Monoclinic AgZnAlS3 from first principles

This crystal was built from AgZnGaS3 (Cm; itself a constructed crystal) by replacing Ga by Al.

Method
HSE06: hybrid DFT (our DFT code), gave the structure
G0W0@HSE06: many-body GW (VASP), at the HSE06 geometry
r2SCAN: meta-GGA DFT (our DFT code), relaxed for itself

Computing times, on virtual CPUs of a shared AMD EPYC server
Method | k-points | One run
HSE06 (our DFT code) | 7×5×7 | 98 s on 2 CPUs
r2SCAN (our DFT code) | 7×5×7 | 47 s on 1 CPU
r2SCAN+D4 (VASP) | 7×5×7 | not given
sX-LDA (VASP) | 4×3×4 | not given
G0W0@HSE06 (VASP) | 4×3×4 | not given
evGW0@r2SCAN (VASP) | 3×2×3 | not given
One run is the wall time to compute the 6-atom cell from scratch, at fixed geometry with those k-points, plus any analysis of its bands, orbitals and charges, which differs between methods.

The G0W0@HSE06 gap is rough, as its basis and k-mesh aren't fully converged. The formation energy's elemental references include the S8 molecule.

Structure
{"space_group": "Cm (No. 8)", "abc_angstrom": [12.957, 3.804, 5.667], "angles": [90, 115.9, 90], "sites": [["S", "2a", 0.1781, 0, 0.4482], ["S", "2a", 0.5009, 0, 0.7], ["S", "2a", 0.8163, 0, 0.065], ["Zn", "2a", 0.3328, 0, 0.319], ["Al", "2a", 0.6642, 0, 0.6669], ["Ag", "2a", 0.0001, 0, 0.0014]]}

Al has 4 S at 2.20 to 2.32 Å; Zn has 4 S at 2.30 to 2.42 Å; Ag has 4 S at 2.56 to 2.57 Å.

Properties
Band gap (eV): HSE06 gives 2.46, G0W0@HSE06 gives 2.93, r2SCAN gives 1.90
Formation energy (eV/atom): HSE06 gives −0.904, r2SCAN gives −0.928
Volume per atom (Å³): HSE06 gives 20.94, r2SCAN gives 20.69
Harmonic-mean electron mass (m_e): r2SCAN gives 0.226
Harmonic-mean hole mass (m_e): r2SCAN gives 1.25

In HSE06 the gap is indirect. The self-consistent evGW0@r2SCAN in the program VASP gives a band gap of 2.80 eV.

Stability
At 0 K, HSE06 finds no imaginary vibration at the zone centre.